Relaxed structures from a DFT study of V in place of Nb at the 180° domain wall on (11-20) in R3c LiNbO3

They can include metastable forms and reference structures, such as a clean host or a free molecule. Learned potentials proposed many of the starting structures, and made any amorphous part.

The defect with the wall at one place (Li44Nb43O132V), relaxed in r2SCAN+rVV10:
220
Lattice="9.2254 2.9541 0 -9.2254 5.9081 0 4.6119 1.4767 28.1051" pbc="T T T"
O -1.58 2.258 0.288
O 3.047 4.889 0.325
O -6.192 5.212 0.287
O -1.563 7.845 0.332
O 3.14 2.042 0.619
O -1.473 4.995 0.62
Nb 4.088 3.534 1.242
Nb -0.517 6.483 1.244
Nb -2.818 3.51 1.297
Li 0.187 3.564 1.324
Li 7.051 3.573 1.293
Nb -7.431 6.465 1.298
Li -4.427 6.52 1.326
Li 2.442 6.525 1.287
O 5.46 4.982 1.954
O 0.85 7.936 1.956
O 5.448 2.272 2.204
O 0.836 5.223 2.205
O 0.871 1.926 2.265
O -3.742 4.88 2.265
O -1.43 3.389 2.821
O -6.043 6.344 2.82
O 3.171 3.749 2.916
O -1.441 6.704 2.917
O 7.78 3.505 3.159
O 3.166 6.46 3.158
Nb -0.531 2.035 3.827
Li 2.479 2.072 3.813
Nb -5.145 4.989 3.826
Li -2.133 5.026 3.811
Nb 1.77 4.992 3.838
Li 4.754 4.981 3.841
Nb -2.844 7.945 3.834
Li 0.14 7.937 3.841
O 0.868 3.491 4.503
O -3.746 6.444 4.502
O 0.869 0.776 4.741
O -3.745 3.729 4.739
O 5.506 3.393 4.828
O 0.893 6.347 4.829
O 3.2 4.87 5.382
O -1.413 7.824 5.383
O -1.439 2.252 5.474
O -6.053 5.205 5.473
O 3.174 2.013 5.71
O -1.439 4.967 5.709
Nb -2.839 3.512 6.388
Nb 4.075 3.512 6.379
Li 7.059 3.504 6.373
Li 0.174 3.55 6.401
Nb -7.451 6.465 6.391
Li -4.44 6.505 6.402
Nb -0.541 6.467 6.379
Li 2.445 6.458 6.372
O 5.471 4.984 7.054
O 0.857 7.938 7.056
O 5.477 2.276 7.295
O 0.864 5.23 7.295
O 0.874 1.914 7.393
O -3.738 4.868 7.392
O -1.437 3.406 7.948
O -6.049 6.357 7.949
O 3.137 3.749 8.006
O -1.476 6.703 8.007
O 7.764 3.508 8.259
O 3.152 6.46 8.257
Nb -0.514 2.036 8.916
Li 2.492 2.09 8.887
Nb -5.121 4.984 8.916
Li -2.121 5.044 8.893
Li 4.742 5.05 8.925
Li 0.126 8.003 8.924
Nb 6.393 2.059 8.975
Nb 1.781 5.014 8.973
O 0.831 3.52 9.592
O -3.782 6.475 9.595
O 5.346 3.415 9.884
O 9.949 3.735 9.925
O 0.732 6.368 9.884
O 5.334 6.692 9.928
O 3.062 4.853 10.512
O -1.547 7.81 10.511
O 7.666 5.178 10.554
O 3.054 8.127 10.553
O 2.96 2.113 10.841
O -1.659 5.072 10.85
Li 8.269 3.535 11.514
Nb -2.599 3.574 11.476
Li 1.316 3.551 11.543
Nb 4.305 3.596 11.523
Nb -7.212 6.524 11.46
Li 3.663 6.489 11.519
Nb -0.307 6.553 11.525
Li -3.305 6.497 11.552
O 5.247 5.087 12.177
O 0.637 8.043 12.179
O 0.66 1.895 12.421
O -3.961 4.839 12.444
O 5.228 2.231 12.484
O 0.616 5.185 12.482
O 2.915 3.723 13.044
O -1.698 6.681 13.046
O -6.302 6.316 13.146
O -1.698 3.359 13.154
O 7.547 3.617 13.389
O 2.936 6.564 13.39
Li 3.605 2.088 14.046
Nb 8.967 5.063 14.049
Nb 6.632 2.128 14.055
Li -1.005 5.038 14.05
Nb 2.018 5.078 14.055
Li 5.949 5.092 14.056
Li 1.337 8.044 14.072
Nb 4.324 8.038 14.065
O 0.609 3.628 14.724
O -4.004 6.588 14.729
O 5.228 3.4 14.956
O 0.604 6.341 14.954
O 9.822 3.729 15.054
O 5.204 6.701 15.098
O 7.529 5.189 15.637
O 2.905 8.144 15.624
O 2.914 4.867 15.696
O -1.698 7.819 15.695
O 2.92 2.15 15.95
O -1.722 5.101 15.96
Li 1.336 3.574 16.617
Nb 4.326 3.582 16.612
Li 8.291 3.574 16.594
Li -3.289 6.533 16.631
Nb -0.279 6.537 16.615
Nb 6.644 6.509 16.601
Nb 2.055 9.483 16.648
Li 3.637 6.559 16.651
O 5.213 5.107 17.277
O 0.607 8.053 17.273
O 9.846 4.865 17.529
O 5.213 2.24 17.596
O 0.609 5.201 17.594
O 5.189 7.837 17.631
O 2.912 3.727 18.167
O -1.718 6.666 18.161
O 7.514 6.338 18.266
O 2.947 9.258 18.254
O 7.536 3.614 18.481
O 2.949 6.601 18.532
Li 3.621 2.058 19.149
Nb 2.059 5.104 19.147
Nb -2.576 8.036 19.136
Li -0.998 5.059 19.157
Li 5.923 5.08 19.161
Nb 8.962 5.084 19.176
Li 1.445 8.015 19.161
V 4.426 8.016 19.162
O 0.608 3.63 19.836
O -4.041 6.473 19.778
O 5.21 3.349 20.054
O 0.607 6.349 20.057
O 5.18 6.769 20.083
O 9.821 3.724 20.161
O 7.487 5.205 20.711
O 2.943 8.178 20.694
O 2.925 4.877 20.803
O -1.727 7.807 20.798
O 2.911 2.15 21.043
O -1.715 5.105 21.042
Li 1.337 3.575 21.717
Nb 4.322 3.575 21.709
Li 8.247 3.583 21.704
Li -3.287 6.519 21.711
Nb -0.278 6.535 21.706
Nb 6.646 6.544 21.739
Li 3.635 6.566 21.666
Nb 2.051 9.461 21.681
O 5.222 5.114 22.335
O 0.612 8.054 22.367
O 9.83 4.867 22.629
O 5.216 7.808 22.617
O 5.213 2.244 22.695
O 0.598 5.194 22.693
O 2.908 3.725 23.262
O -1.707 6.682 23.264
O 7.544 6.362 23.362
O 2.923 9.292 23.362
O 7.526 3.636 23.596
O 2.919 6.578 23.59
Li 3.642 2.126 24.255
Li 5.921 5.03 24.28
Li -0.951 5.093 24.266
Nb 2.03 5.074 24.264
Nb 8.961 5.062 24.268
Nb -2.582 8.028 24.263
Li 1.315 7.994 24.272
Nb 4.32 8.033 24.269
O 0.632 3.61 24.935
O -3.982 6.563 24.929
O 5.228 3.36 25.172
O 0.618 6.314 25.172
O 9.844 3.712 25.276
O 5.225 6.675 25.27
O 7.535 5.186 25.83
O 2.928 8.136 25.835
O 2.963 4.844 25.888
O -1.649 7.8 25.889
O 12.171 5.082 26.142
O 7.558 8.043 26.14
Li 1.354 3.534 26.804
Li 8.228 3.549 26.772
Nb 11.233 3.596 26.808
Li -3.256 6.487 26.803
Li 3.621 6.499 26.773
Nb 6.617 6.551 26.791
Nb 4.32 3.573 26.853
Nb -0.292 6.529 26.854
O 5.268 5.066 27.474
O 0.658 8.021 27.478
O 5.363 2.219 27.765
O 9.987 4.85 27.804
O 0.749 5.174 27.765
O 5.372 7.806 27.805

The defect with the wall at one place (Li44Nb43O132V), relaxed in r2SCAN+rVV10:
220
Lattice="9.2254 2.9541 0 -9.2254 5.9081 0 4.6119 1.4767 28.1051" pbc="T T T"
O -1.567 2.267 0.299
O 3.057 4.896 0.339
O -6.178 5.218 0.298
O -1.556 7.85 0.338
O 3.154 2.049 0.631
O -1.462 5.004 0.627
Nb -2.814 3.522 1.294
Nb 4.101 3.543 1.252
Li 0.188 3.569 1.331
Li 7.066 3.583 1.302
Nb -7.421 6.475 1.314
Li -4.428 6.525 1.331
Nb -0.514 6.497 1.251
Li 2.451 6.537 1.302
O 5.474 4.989 1.961
O 0.861 7.937 1.962
O 5.457 2.273 2.216
O 0.844 5.225 2.216
O 0.884 1.93 2.274
O -3.734 4.889 2.268
O -1.424 3.404 2.828
O -6.03 6.349 2.833
O 3.192 3.758 2.933
O -1.423 6.71 2.932
O 7.788 3.507 3.17
O 3.176 6.462 3.176
Nb -0.543 2.055 3.837
Li 2.499 2.086 3.826
Nb -5.125 4.991 3.837
Li -2.119 5.03 3.832
Nb 1.775 4.997 3.842
Li 4.777 4.991 3.85
Li 0.145 7.932 3.839
Nb -2.836 7.951 3.843
O 0.892 3.481 4.509
O -3.725 6.447 4.515
O 0.875 0.755 4.744
O -3.73 3.733 4.743
O 5.511 3.392 4.844
O 0.902 6.343 4.842
O 3.206 4.874 5.41
O -1.405 7.831 5.412
O -1.413 2.25 5.476
O -6.024 5.219 5.486
O -1.418 4.971 5.738
O 3.197 2.003 5.771
Nb 1.772 0.573 6.368
Li 0.169 3.534 6.402
Nb 4.096 3.542 6.398
Li 7.081 3.541 6.389
Nb -2.858 3.564 6.425
Li -4.443 6.458 6.442
Nb -0.528 6.49 6.399
Li 2.481 6.507 6.395
O 5.507 4.969 7.062
O 0.908 7.92 7.065
O 5.493 2.244 7.303
O 0.919 5.218 7.308
O 0.931 1.913 7.395
O -3.751 4.847 7.411
O -1.402 3.393 7.944
O -5.987 6.256 8.021
O -1.416 6.677 8.047
O 3.207 3.767 8.053
O 7.809 3.488 8.27
O 3.233 6.552 8.328
Nb -0.544 2.033 8.931
Li 2.495 2.032 8.947
V -5.233 5.009 8.944
Li -2.253 5.01 8.944
Nb 1.768 4.988 8.971
Li 4.795 5.061 8.958
Nb -2.867 7.922 8.96
Li 0.19 7.965 8.951
O 0.88 3.503 9.627
O -3.759 6.426 9.573
O 10.129 3.734 9.839
O 5.506 3.39 9.94
O 0.91 6.359 9.944
O 5.468 6.722 9.852
O 3.206 4.878 10.509
O -1.417 7.824 10.511
O 3.226 8.143 10.473
O 7.795 5.206 10.577
O 3.204 2.011 10.827
O -1.416 4.972 10.832
Li 0.124 3.544 11.512
Nb 4.091 3.535 11.494
Li 7.08 3.543 11.488
Nb 10.999 3.562 11.506
Li -4.446 6.466 11.455
Nb -0.53 6.487 11.491
Li 2.48 6.492 11.473
Nb 6.361 6.496 11.458
O 0.912 7.925 12.144
O 5.496 4.968 12.156
O 5.503 2.251 12.409
O 0.889 5.207 12.41
O 0.887 1.928 12.468
O -3.714 4.881 12.481
O -6.012 6.325 13.006
O -1.406 3.389 13.05
O 3.188 3.717 13.148
O -1.414 6.684 13.15
O 7.807 3.489 13.379
O 3.194 6.438 13.374
Li 2.467 2.026 14.05
Li -2.147 4.98 14.031
Nb 4.093 7.94 14.041
Nb 1.785 4.989 14.05
Li 4.811 5.029 14.059
Nb 8.674 5.008 14.056
Nb -2.827 7.948 14.051
Li 0.195 7.989 14.054
O 0.868 3.5 14.715
O -3.746 6.463 14.714
O 10.114 3.759 14.95
O 5.492 6.71 14.957
O 5.501 3.396 15.059
O 0.888 6.345 15.058
O 3.189 4.886 15.617
O -1.425 7.841 15.621
O 7.755 5.222 15.683
O 3.15 8.186 15.66
O 3.169 2.031 15.925
O -1.447 4.984 15.923
Nb 4.112 3.52 16.58
Nb 11.015 3.542 16.628
Li 0.145 3.582 16.589
Li 7.1 3.566 16.559
Li -4.475 6.537 16.584
Nb -0.503 6.472 16.578
Li 2.495 6.526 16.551
Nb 6.402 6.502 16.646
O 5.454 5.006 17.262
O 0.847 7.955 17.255
O 9.974 4.894 17.548
O 5.359 7.854 17.549
O 5.353 2.266 17.589
O 0.738 5.217 17.59
O 3.067 3.702 18.217
O 7.691 6.338 18.177
O -1.543 6.658 18.217
O 3.081 9.287 18.175
O 7.586 3.598 18.509
O 2.974 6.55 18.507
Nb 2.024 5.058 19.128
Nb -2.589 8.012 19.13
Li 3.674 2.067 19.178
Li -0.934 5.022 19.179
Li 5.927 5.027 19.216
Nb 8.932 5.08 19.186
Li 1.315 7.982 19.209
Nb 4.312 8.041 19.188
O 0.652 3.611 19.842
O -3.96 6.567 19.844
O 5.278 3.368 20.095
O 0.667 6.324 20.093
O 9.855 3.713 20.152
O 5.242 6.669 20.154
O 7.544 5.204 20.709
O 2.93 8.158 20.711
O 2.94 4.843 20.806
O -1.672 7.797 20.807
O 2.946 2.134 21.048
O -1.665 5.089 21.047
Li 1.36 3.615 21.729
Nb 4.343 3.605 21.723
Li 8.243 3.567 21.702
Nb 11.257 3.606 21.717
Li 3.632 6.521 21.701
Li -3.252 6.568 21.729
Nb -0.266 6.557 21.722
Nb 6.644 6.56 21.711
O 5.244 5.105 22.392
O 0.632 8.058 22.392
O 9.857 4.865 22.628
O 5.245 7.821 22.629
O 5.219 2.248 22.72
O 0.607 5.202 22.718
O 2.913 3.725 23.273
O -1.699 6.679 23.273
O 7.551 6.342 23.361
O 2.939 9.298 23.364
O 7.55 3.627 23.599
O 2.939 6.582 23.6
Li 3.665 2.137 24.262
Li 5.938 5.046 24.289
Li -0.946 5.089 24.261
Nb 2.038 5.082 24.269
Nb 8.949 5.083 24.276
Nb -2.576 8.034 24.264
Li 1.325 7.998 24.291
Nb 4.34 8.036 24.277
O 0.64 3.611 24.943
O -3.973 6.566 24.945
O 5.247 3.367 25.186
O 0.633 6.32 25.185
O 9.85 3.728 25.281
O 5.237 6.681 25.282
O 7.549 5.191 25.838
O 2.936 8.145 25.839
O 2.972 4.846 25.898
O -1.642 7.802 25.897
O 12.184 5.089 26.15
O 7.57 8.043 26.147
Li 1.369 3.543 26.809
Li 8.232 3.554 26.78
Nb 11.236 3.606 26.805
Li -3.249 6.499 26.815
Li 3.623 6.505 26.778
Nb 6.625 6.561 26.807
Nb 4.332 3.581 26.862
Nb -0.291 6.542 26.859
O 5.28 5.074 27.483
O 0.667 8.029 27.483
O 5.375 2.228 27.778
O 10 4.859 27.815
O 0.758 5.18 27.77
O 5.387 7.811 27.815

The defect with the wall at one place (Li44Nb43O132V), relaxed in r2SCAN+rVV10:
220
Lattice="9.2254 2.9541 0 -9.2254 5.9081 0 4.6119 1.4767 28.1051" pbc="T T T"
O -1.581 2.259 0.296
O 3.046 4.891 0.336
O -6.192 5.211 0.294
O -1.567 7.844 0.336
O 3.142 2.042 0.628
O -1.473 4.996 0.626
Nb 4.091 3.534 1.25
Nb -0.523 6.488 1.249
Nb -2.815 3.508 1.298
Li 0.189 3.566 1.331
Li 7.051 3.57 1.297
Nb -7.427 6.464 1.31
Li -4.427 6.52 1.331
Li 2.438 6.526 1.299
O 5.461 4.984 1.962
O 0.849 7.935 1.962
O 5.448 2.271 2.212
O 0.836 5.225 2.212
O 0.872 1.926 2.271
O -3.741 4.88 2.274
O -1.431 3.392 2.828
O -6.04 6.338 2.83
O 3.173 3.751 2.924
O -1.44 6.704 2.925
O 7.779 3.507 3.163
O 3.171 6.458 3.17
Nb -0.536 2.039 3.832
Li 2.483 2.075 3.815
Nb -5.128 4.981 3.83
Li -2.13 5.023 3.827
Nb 1.769 4.992 3.844
Nb -2.844 7.947 3.842
Li 0.136 7.932 3.844
Li 4.761 4.984 3.857
O 0.868 3.489 4.509
O -3.743 6.448 4.513
O 0.869 0.77 4.741
O 5.508 3.394 4.839
O -3.739 3.736 4.76
O 0.896 6.348 4.835
O 3.2 4.867 5.392
O -1.411 7.827 5.388
O -1.439 2.248 5.479
O -6.048 5.207 5.485
O 3.176 2.012 5.714
O -1.434 4.969 5.72
Nb -2.83 3.512 6.422
Nb 4.074 3.511 6.389
Li 7.051 3.502 6.375
Li 0.17 3.561 6.401
Nb -7.438 6.452 6.372
Li -4.426 6.501 6.411
Nb -0.541 6.472 6.389
Li 2.453 6.451 6.383
O 5.469 4.981 7.067
O 0.861 7.942 7.061
O 5.475 2.27 7.304
O 0.871 5.234 7.3
O 0.881 1.922 7.38
O -3.737 4.864 7.418
O -1.434 3.402 7.955
O 3.139 3.746 8.017
O -6.054 6.364 7.96
O -1.475 6.702 8.013
O 7.759 3.504 8.257
O 3.161 6.461 8.268
Nb -0.461 2 8.886
Li 2.507 2.086 8.91
Nb -5.141 5.002 8.932
Li -2.112 5.046 8.901
Li 4.731 5.057 8.938
Li 0.132 7.996 8.937
Nb 6.387 2.065 8.987
Nb 1.78 5.014 8.977
O 0.833 3.527 9.601
O -3.785 6.478 9.609
O 5.35 3.419 9.893
O 9.944 3.746 9.917
O 0.729 6.362 9.888
O 5.319 6.703 9.977
O 3.075 4.861 10.52
O -1.536 7.812 10.509
O 7.681 5.173 10.553
O 3.044 8.131 10.559
O 2.962 2.118 10.851
O -1.679 5.067 10.869
Nb -2.578 3.52 11.443
Li 1.302 3.541 11.55
Li 8.327 3.54 11.493
Nb 4.287 3.605 11.531
Nb -7.185 6.529 11.53
Nb -0.312 6.554 11.526
Li -3.33 6.475 11.571
Li 3.68 6.525 11.559
O 5.254 5.088 12.187
O 0.641 8.038 12.177
O 0.662 1.888 12.436
O 5.225 2.221 12.484
O -4.002 4.854 12.533
O 0.627 5.187 12.48
O 2.922 3.722 13.044
O -1.706 6.66 13.037
O -6.261 6.276 13.135
O -1.701 3.356 13.154
O 7.561 3.595 13.358
O 2.97 6.588 13.42
Li 3.623 2.029 14.031
Nb 6.636 2.141 14.01
Li -1.021 5.035 14.028
Nb 2.041 5.12 14.03
Li 5.945 5.111 14.049
V 4.432 8.013 14.044
Nb 8.952 5.096 14.067
Li 1.457 8.034 14.052
O 0.61 3.63 14.726
O -4.038 6.47 14.664
O 5.223 3.356 14.935
O 0.619 6.353 14.941
O 5.177 6.766 14.982
O 9.814 3.728 15.054
O 7.486 5.195 15.6
O 2.939 8.174 15.581
O 2.915 4.865 15.684
O -1.737 7.793 15.677
O 2.919 2.149 15.925
O -1.709 5.099 15.924
Li 3.631 6.561 16.545
Li 1.338 3.581 16.598
Nb 4.32 3.576 16.587
Li 8.245 3.574 16.585
Li -3.291 6.527 16.586
Nb -0.283 6.537 16.587
Nb 6.642 6.543 16.622
Nb 2.049 9.461 16.562
O 5.21 5.119 17.216
O 0.598 8.058 17.248
O 9.833 4.88 17.512
O 5.219 7.819 17.498
O 5.212 2.254 17.581
O 0.596 5.204 17.58
O 2.911 3.725 18.157
O 7.528 6.36 18.246
O -1.706 6.681 18.159
O 2.906 9.288 18.246
O 7.519 3.639 18.49
O 2.91 6.582 18.483
Li 3.62 2.1 19.146
Li 1.325 8.018 19.144
Nb 4.33 8.019 19.15
Li -0.97 5.07 19.158
Nb 2.031 5.063 19.151
Li 5.929 5.053 19.156
Nb 8.969 5.052 19.15
Nb -2.581 8.019 19.151
O 0.606 3.631 19.818
O -4.009 6.584 19.81
O 5.212 3.391 20.058
O 0.602 6.346 20.057
O 5.214 6.681 20.144
O 9.833 3.717 20.151
O 7.52 5.204 20.721
O 2.914 8.153 20.727
O 2.916 4.872 20.796
O -1.697 7.827 20.797
O 2.907 2.147 21.049
O -1.705 5.107 21.048
Li 1.33 3.579 21.717
Nb 4.336 3.582 21.715
Li 8.25 3.585 21.71
Li -3.281 6.532 21.715
Nb -0.274 6.536 21.714
Li 3.642 6.536 21.709
Nb 6.646 6.536 21.708
Nb 2.035 9.488 21.717
O 5.222 5.102 22.377
O 0.611 8.055 22.38
O 9.831 4.857 22.628
O 5.217 7.814 22.629
O 5.214 2.24 22.698
O 0.601 5.194 22.697
O 2.903 3.728 23.263
O -1.709 6.682 23.263
O 7.536 6.346 23.365
O 2.924 9.302 23.372
O 7.53 3.628 23.601
O 2.918 6.583 23.602
Li 3.648 2.133 24.265
Li 5.923 5.039 24.282
Li -0.964 5.085 24.263
Nb 2.03 5.073 24.27
Nb 8.94 5.075 24.273
Nb -2.583 8.025 24.267
Li 1.309 7.992 24.287
Nb 4.33 8.028 24.275
O 0.629 3.61 24.936
O -3.982 6.564 24.938
O 5.229 3.36 25.178
O 0.616 6.313 25.178
O 9.837 3.722 25.281
O 5.225 6.674 25.281
O 7.536 5.184 25.84
O 2.923 8.138 25.841
O 2.962 4.842 25.895
O -1.65 7.798 25.894
O 12.171 5.085 26.149
O 7.557 8.039 26.146
Li 1.356 3.535 26.807
Li 8.229 3.547 26.778
Nb 11.227 3.598 26.805
Li -3.259 6.49 26.812
Li 3.618 6.499 26.779
Nb 6.616 6.552 26.806
Nb 4.324 3.57 26.859
Nb -0.295 6.529 26.859
O 5.267 5.067 27.481
O 0.654 8.022 27.481
O 5.365 2.221 27.774
O 9.987 4.853 27.813
O 0.75 5.175 27.771
O 5.373 7.806 27.812

The defect with the wall at one place (Li44Nb43O132V), relaxed in r2SCAN+rVV10:
220
Lattice="9.2254 2.9541 0 -9.2254 5.9081 0 4.6119 1.4767 28.1051" pbc="T T T"
O -1.576 2.257 0.292
O 3.045 4.892 0.339
O -6.189 5.21 0.291
O -1.569 7.846 0.339
O 3.143 2.043 0.628
O -1.47 4.997 0.627
Nb 4.089 3.539 1.249
Nb -0.525 6.493 1.248
Nb -2.815 3.513 1.307
Li 0.181 3.566 1.33
Li 7.051 3.576 1.297
Nb -7.425 6.466 1.313
Li -4.432 6.518 1.333
Li 2.439 6.529 1.3
O 5.465 4.98 1.961
O 0.852 7.932 1.96
O 5.443 2.269 2.216
O 0.831 5.223 2.216
O 0.874 1.927 2.265
O -3.739 4.88 2.266
O -1.427 3.389 2.823
O -6.037 6.339 2.824
O 3.177 3.754 2.931
O -1.435 6.708 2.932
O 7.776 3.501 3.168
O 3.166 6.453 3.173
Nb -0.533 2.033 3.835
Li 2.49 2.072 3.822
Nb -5.139 4.981 3.841
Li -2.126 5.024 3.828
Nb 1.763 4.991 3.84
Li 4.764 4.98 3.848
Nb -2.849 7.947 3.84
Li 0.148 7.931 3.843
O 0.872 3.485 4.509
O -3.738 6.441 4.509
O 0.872 0.765 4.734
O -3.737 3.724 4.746
O 0.889 6.339 4.848
O 5.501 3.384 4.851
O 3.19 4.873 5.414
O -1.422 7.829 5.413
O -1.433 2.248 5.471
O -6.043 5.207 5.475
O 3.181 2.016 5.724
O -1.428 4.971 5.728
Nb 1.76 0.578 6.394
Nb -2.841 3.527 6.413
Li 0.142 3.531 6.41
Nb 4.066 3.53 6.395
Li 7.066 3.533 6.39
Li -4.464 6.486 6.401
Nb -0.546 6.486 6.394
Li 2.455 6.489 6.384
O 5.488 4.967 7.067
O 0.877 7.925 7.063
O 5.483 2.248 7.318
O 0.874 5.206 7.313
O 0.879 1.918 7.376
O -3.726 4.872 7.386
O -1.415 3.375 7.942
O -6.033 6.346 7.937
O 3.174 3.72 8.054
O -1.441 6.672 8.052
O 7.786 3.483 8.287
O 3.18 6.442 8.279
Nb -5.164 5.001 8.947
Nb 1.769 4.991 8.949
Nb -0.529 2.017 8.966
Li 2.441 2.017 8.956
Li -2.152 4.971 8.95
Li 4.791 5.031 8.97
Nb -2.846 7.935 8.957
Li 0.193 7.994 8.976
O 0.849 3.513 9.621
O -3.766 6.456 9.631
O 10.086 3.771 9.866
O 5.466 6.721 9.882
O 5.492 3.39 9.969
O 0.87 6.345 9.959
O 3.178 4.888 10.523
O -1.439 7.836 10.522
O 7.728 5.241 10.578
O 3.12 8.181 10.561
O 3.149 2.03 10.826
O -1.476 4.985 10.841
Li 7.095 3.577 11.423
Nb 4.088 3.518 11.478
Li 0.136 3.586 11.482
Li -4.508 6.508 11.527
Nb -0.508 6.477 11.48
Li 2.51 6.539 11.458
Nb 6.394 6.492 11.547
Nb 11.031 3.54 11.589
O 5.448 4.994 12.162
O 0.82 7.952 12.158
O 0.73 1.956 12.453
O 5.327 2.234 12.495
O -3.942 4.874 12.522
O 0.734 5.212 12.485
O -1.566 3.387 13.085
O 3.065 3.695 13.117
O -6.162 6.285 13.063
O -1.569 6.632 13.114
O 7.583 3.58 13.371
O 2.986 6.566 13.42
Nb 2.042 5.099 14.001
Nb -2.586 8.029 13.983
Li 3.65 2.003 14.051
Li -0.947 5.018 14.069
Li 5.908 5.03 14.101
Nb 8.934 5.104 14.095
Li 1.466 7.985 14.079
V 4.406 8.026 14.069
O 0.633 3.615 14.749
O -4.025 6.452 14.677
O 5.266 3.328 14.972
O 9.829 3.711 15.04
O 0.664 6.333 14.975
O 5.174 6.762 14.957
O 2.958 8.183 15.539
O 7.481 5.206 15.572
O 2.931 4.844 15.696
O -1.729 7.768 15.693
O 2.938 2.133 15.924
O -1.692 5.088 15.921
Li 3.604 6.549 16.539
Li 1.35 3.606 16.609
Nb 4.318 3.591 16.59
Li 8.221 3.558 16.579
Li -3.274 6.558 16.602
Nb -0.283 6.552 16.587
Nb 6.639 6.562 16.635
Nb 2.049 9.469 16.555
O 5.225 5.122 17.219
O 0.613 8.061 17.251
O 9.847 4.876 17.502
O 5.227 7.819 17.485
O 5.206 2.258 17.603
O 0.589 5.208 17.599
O 2.909 3.718 18.165
O 7.541 6.359 18.238
O -1.707 6.676 18.17
O 2.915 9.279 18.229
O 7.526 3.639 18.486
O 2.917 6.579 18.478
Li 3.633 2.1 19.138
Nb 8.98 5.045 19.148
Nb 2.029 5.064 19.148
Nb -2.582 8.02 19.148
Li 1.333 8.012 19.143
Li 5.937 5.046 19.161
Li -0.953 5.075 19.156
Nb 4.333 8.016 19.152
O 0.609 3.623 19.82
O -4.008 6.577 19.811
O 5.218 3.393 20.064
O 9.842 3.711 20.144
O 0.607 6.347 20.063
O 5.221 6.678 20.136
O 7.527 5.204 20.714
O 2.92 8.153 20.719
O 2.914 4.871 20.797
O -1.699 7.828 20.799
O 2.911 2.144 21.046
O -1.702 5.105 21.045
Li 1.333 3.583 21.719
Nb 4.336 3.584 21.716
Li 8.247 3.583 21.711
Li -3.276 6.535 21.718
Nb -0.275 6.539 21.717
Li 3.64 6.533 21.71
Nb 6.652 6.535 21.707
Nb 2.04 9.488 21.719
O 5.225 5.104 22.374
O 0.616 8.057 22.379
O 9.835 4.854 22.626
O 5.221 7.812 22.627
O 5.213 2.241 22.699
O 0.6 5.196 22.699
O 2.902 3.728 23.262
O -1.71 6.683 23.262
O 7.542 6.346 23.363
O 2.93 9.302 23.37
O 7.531 3.629 23.601
O 2.92 6.584 23.602
Li 3.653 2.137 24.266
Li 5.922 5.035 24.282
Li -0.962 5.089 24.263
Nb 2.031 5.075 24.272
Nb 8.943 5.075 24.273
Nb -2.582 8.028 24.271
Li 1.31 7.988 24.287
Nb 4.334 8.026 24.273
O 0.633 3.608 24.937
O -3.978 6.561 24.939
O 5.23 3.357 25.177
O 0.617 6.311 25.177
O 9.84 3.72 25.28
O 5.228 6.672 25.281
O 7.541 5.186 25.84
O 2.927 8.139 25.842
O 2.966 4.842 25.893
O -1.646 7.797 25.893
O 12.172 5.084 26.148
O 7.559 8.038 26.147
Li 1.361 3.534 26.811
Li 8.231 3.545 26.78
Nb 11.227 3.597 26.802
Li -3.253 6.489 26.813
Li 3.619 6.498 26.78
Nb 6.615 6.551 26.804
Nb 4.324 3.568 26.865
Nb -0.291 6.525 26.863
O 5.27 5.067 27.48
O 0.656 8.021 27.481
O 5.37 2.219 27.772
O 9.987 4.852 27.815
O 0.755 5.172 27.77
O 5.373 7.805 27.815
